Tetragonal AgSr2CBr from first principles

This crystal was derived from NaSr2CBr (P4mm; itself a randomly generated crystal) by replacing Na by Ag.

Method
VASP relaxed the cell in PBE, with PBE PAW potentials (C, Br, Sr_sv, Ag), a 520 eV cutoff, Gaussian smearing of 0.1 eV. A copy was also relaxed with the machine-learned potential PET-OMAD-S.

Computing times, on virtual CPUs of a shared server
Method | k-points | One run
PBE (VASP) | 6×6×7 | not given
r2SCAN (GPAW) | 6×6×7 | 2.2 min on 4 CPUs
PET-OMAD-S | n/a | under 1 s on 1 CPU
One run is the wall time to compute the 5-atom cell from scratch, at fixed geometry with those k-points, plus any analysis of its bands, orbitals and charges, which differs between methods.

The cell's proportions changed by 25% as it relaxed. The density of states is a broadened average over interpolated bands, and can be 20% or more from the value at the Fermi level itself. The formation energy's elemental references include the Br2 molecule and diamond-cubic C.

Properties
Formation energy (eV/atom): PBE gives −0.408, PET-OMAD-S gives −0.429
Volume per atom (Å³): PBE gives 25.75, PET-OMAD-S gives 24.33
Bulk modulus (GPa): PET-OMAD-S gives 45
Density of states at E_F (states/eV per atom): PBE gives 0.31

It has no band gap in PBE, and the states at the Fermi level are mainly C p, Sr d and Ag d.

Stability
At 0 K, PET-OMAD-S finds no imaginary vibration in a supercell of 80 atoms.

Structure
The crystal is tetragonal (P4/mmm). Its primitive cell in extended XYZ format, in Å:
5
Lattice="5.5653 0 0 0 0 -5.5653 0 4.157 0" pbc="T T T"
C 2.783 2.954 -2.783
Ag 2.783 0.876 -2.783
Br 0 0.876 0
Sr 0 2.954 -2.783
Sr 2.783 2.954 0